Relaxed surfaces of FeCo3Al4 (Im-3m)

Miller indices refer to the conventional cell with roughly a = 5.7 Å. A slab's termination, or an adsorbate's site, needn't be the most stable one. Unless it was free, the lattice is the bulk crystal's, which may come from another functional.

A (110) slab (12 Al, 9 Co and 3 Fe atoms), relaxed in r2SCAN with the first 8 atoms held:
24
Lattice="4.8958 0 0 -1.6319 4.6158 0 0 0 24.1335" pbc="T T F"
Fe 0 0 11.067
Al 2.448 0 11.067
Al -0.816 2.308 11.067
Co 1.632 2.308 11.067
Al 0.816 1.154 13.066
Co 3.264 1.154 13.066
Co 0 3.462 13.066
Al 2.448 3.462 13.066
Al 2.448 0 7.026
Al -0.816 2.308 7.026
Co 0 0 7.126
Fe 1.632 2.308 7.106
Al 0.812 1.148 9.063
Co 3.255 1.16 9.083
Co 0.008 3.456 9.083
Al 2.452 3.468 9.063
Co 0 0 15.048
Fe 1.632 2.308 15.05
Al 2.448 0 15.069
Al -0.816 2.308 15.069
Co 3.277 1.145 17.01
Co -0.013 3.471 17.01
Al 0.825 1.167 17.101
Al 2.438 3.448 17.101

A (211) slab (20 Al, 15 Co and 5 Fe atoms), relaxed in r2SCAN:
40
Lattice="4.8958 0 0 0 7.9948 0 0 0 25.6795" pbc="T T F"
Al 2.391 2.001 7.133
Co 4.828 2.005 7.257
Fe 3.237 0.022 8.247
Al 0.795 4.032 8.21
Al 0.804 7.959 8.187
Co 3.228 3.963 8.27
Co 1.683 6.001 9.326
Al 4.097 5.989 9.325
Co 1.605 1.993 9.432
Al 4.052 1.999 9.431
Al 2.44 4.007 10.536
Fe 4.892 4.002 10.534
Al 2.444 7.988 10.535
Co 4.892 7.988 10.525
Al 0.811 1.998 11.699
Co 3.259 2.002 11.698
Al 0.827 5.998 11.656
Co 3.276 5.999 11.693
Co 1.632 4.01 12.84
Al 4.08 4.006 12.84
Fe 1.632 7.984 12.84
Al 4.08 7.993 12.84
Co 0.005 2.002 13.981
Al 2.453 1.998 13.981
Al 2.437 5.998 14.024
Co 4.884 5.999 13.987
Al 0.824 4.007 15.144
Fe 3.267 4.002 15.146
Al 0.82 7.988 15.144
Co 3.268 7.988 15.155
Co 1.658 1.993 16.248
Al 4.107 1.999 16.249
Co 1.581 6.001 16.354
Al 4.063 5.989 16.354
Fe 0.027 0.022 17.432
Co 0.036 3.963 17.41
Al 2.469 4.032 17.469
Al 2.459 7.959 17.492
Co 3.332 2.005 18.422
Al 0.873 2.001 18.547

A (310) slab (24 Al, 18 Co and 6 Fe atoms), relaxed in r2SCAN with the first 16 atoms held:
48
Lattice="5.6532 0 0 -2.8266 8.9385 0 0 0 23.9723" pbc="T T F"
Al 1.413 1.788 10.645
Al 4.24 1.788 10.645
Co 0 6.257 10.645
Co 2.827 6.257 10.645
Co 0 0 11.539
Fe 2.827 0 11.539
Al -1.413 4.469 11.539
Al 1.413 4.469 11.539
Co 0 2.682 12.433
Co 2.827 2.682 12.433
Al -1.413 7.151 12.433
Al 1.413 7.151 12.433
Al 1.413 0.894 13.327
Al 4.24 0.894 13.327
Co 0 5.363 13.327
Fe 2.827 5.363 13.327
Co 0 4.617 7.202
Co 2.827 4.631 7.217
Al -1.422 8.787 7.169
Al 1.422 8.787 7.169
Al 1.4 2.759 7.893
Al 4.253 2.759 7.893
Fe 2.827 7.049 7.946
Co 0 7.101 7.987
Co 0 0.926 8.79
Co 2.827 0.943 8.768
Al -1.401 5.359 8.922
Al 1.401 5.359 8.922
Co 2.827 3.559 9.742
Al -1.415 8.046 9.741
Al 1.415 8.046 9.741
Fe 0 3.557 9.756
Al 1.415 3.579 14.236
Al 4.238 3.579 14.236
Co 0 8.06 14.233
Co 2.827 8.064 14.225
Al -1.427 6.26 15.051
Al 1.427 6.26 15.051
Co 2.827 1.748 15.172
Fe 0 1.752 15.187
Co 2.827 4.531 16.024
Co 0 4.567 16.005
Al -1.412 8.875 16.091
Al 1.412 8.875 16.091
Al 1.405 2.821 16.793
Al 4.248 2.821 16.793
Fe 0 6.929 16.792
Co 2.827 7.034 16.77

A (321) slab (28 Al, 21 Co and 7 Fe atoms), relaxed in r2SCAN with the first 24 atoms held:
56
Lattice="4.8958 0 0 -1.6319 12.2123 0 0 0 23.9607" pbc="T T F"
Co 1.632 4.798 10.092
Al 4.08 4.798 10.092
Al 0.816 10.904 10.092
Co 3.264 10.904 10.092
Fe 0 2.617 10.847
Al 2.448 2.617 10.847
Al -0.816 8.723 10.847
Co 1.632 8.723 10.847
Al 0.816 0.436 11.603
Co 3.264 0.436 11.603
Co 0 6.542 11.603
Al 2.448 6.542 11.603
Al 0.816 4.362 12.358
Co 3.264 4.362 12.358
Fe 0 10.468 12.358
Al 2.448 10.468 12.358
Co 1.632 2.181 13.114
Al 4.08 2.181 13.114
Al 0.816 8.287 13.114
Co 3.264 8.287 13.114
Co 0 0 13.869
Al 2.448 0 13.869
Al -0.816 6.106 13.869
Fe 1.632 6.106 13.869
Al 2.394 1.298 7.101
Al -0.892 7.399 7.119
Co -0.083 1.279 7.228
Co 1.526 7.39 7.212
Al 2.443 5.238 7.793
Al -0.81 11.318 7.784
Fe 1.627 11.36 7.847
Co -0.018 5.247 7.867
Co 3.289 3.061 8.536
Co 0.033 9.168 8.546
Al 2.459 9.166 8.548
Al 0.82 3.066 8.556
Co 1.632 0.876 9.364
Al 4.072 0.866 9.377
Al 0.797 6.972 9.37
Fe 3.248 6.983 9.373
Co 0.022 3.913 14.592
Al 2.47 3.942 14.57
Al -0.796 10.037 14.562
Co 1.652 10.018 14.597
Al 0.784 1.705 15.437
Fe 3.206 1.765 15.433
Al 2.425 7.82 15.42
Co -0.056 7.876 15.432
Co 3.283 5.633 16.092
Co -0.032 11.697 16.086
Al 0.824 5.702 16.156
Al 2.409 11.804 16.175
Co 1.753 3.52 16.713
Fe 3.426 9.622 16.747
Al 4.174 3.506 16.868
Al 0.968 9.591 16.894
